Relaxed point defects in Nb3Si (Pm-3n)

Each is one defect in a periodic cell, named by the atoms that it adds and removes. Nearby atoms may have rearranged, and its site needn't be the most stable one. Unless it was free, the lattice is the bulk crystal's, which may come from another functional.

One interstitial Se atom (Nb48SeSi16), relaxed in r2SCAN with the lattice free:
65
Lattice="10.2481 -0.0082 -0.002 -0.0081 10.2472 -0.02 -0.0022 -0.02 10.3238" pbc="T T T"
Nb 7.742 1.318 0.038
Si 10.214 5.122 0.026
Nb 7.688 6.411 -0.008
Si 10.11 0.093 0.104
Nb 7.634 3.849 0.059
Nb 2.602 6.467 0.051
Nb 7.65 8.96 0.074
Nb 3.805 9.345 1.242
Nb 5.025 2.497 1.29
Nb 10.218 2.576 1.313
Nb 10.218 7.725 1.311
Nb 5.347 7.309 1.36
Si 2.42 2.73 2.532
Nb 6.3 10.232 2.464
Nb 1.398 -0.005 2.562
Nb 8.977 0.012 2.629
Si 7.649 2.53 2.597
Nb 1.228 5.136 2.591
Nb 3.837 5.066 2.624
Nb 8.94 5.119 2.582
Si 7.731 7.722 2.631
Nb 6.37 5.063 2.66
Si 2.447 7.484 2.686
Se 3.89 0.233 3.484
Nb -0.001 2.557 3.891
Nb 5.093 2.563 3.913
Nb 5.061 7.75 3.896
Nb 10.219 7.693 3.884
Si 10.245 -0.007 5.14
Nb 7.676 1.272 5.167
Nb 7.666 3.83 5.178
Nb 2.531 3.852 5.187
Si 5.095 5.124 5.185
Si 10.215 5.124 5.175
Nb 2.534 6.386 5.176
Nb 7.653 6.418 5.171
Nb 2.547 8.955 5.221
Nb 7.687 8.969 5.169
Nb 2.499 1.336 5.299
Si 5.31 10.191 5.509
Nb -0.008 7.702 6.438
Nb 5.125 2.548 6.468
Nb 10.214 2.571 6.457
Nb 5.136 7.654 6.489
Si 2.602 7.603 7.601
Nb 1.253 0.084 7.655
Nb 3.821 5.114 7.736
Nb 6.38 5.134 7.743
Si 7.645 7.683 7.75
Nb 8.971 10.222 7.75
Nb 6.488 0.01 7.802
Si 2.553 2.582 7.768
Si 7.68 2.574 7.761
Nb 1.248 5.123 7.779
Nb 8.946 5.119 7.762
Nb 3.799 10.221 7.774
Nb 5.109 2.618 9.024
Nb 10.123 7.599 9.036
Nb 10.237 2.577 9.06
Nb 5.046 7.736 9.113
Nb 2.027 8.89 9.874
Si 5.394 0.242 10.095
Nb 2.502 1.27 10.295
Nb 2.504 3.843 10.307
Si 5.067 5.015 10.285
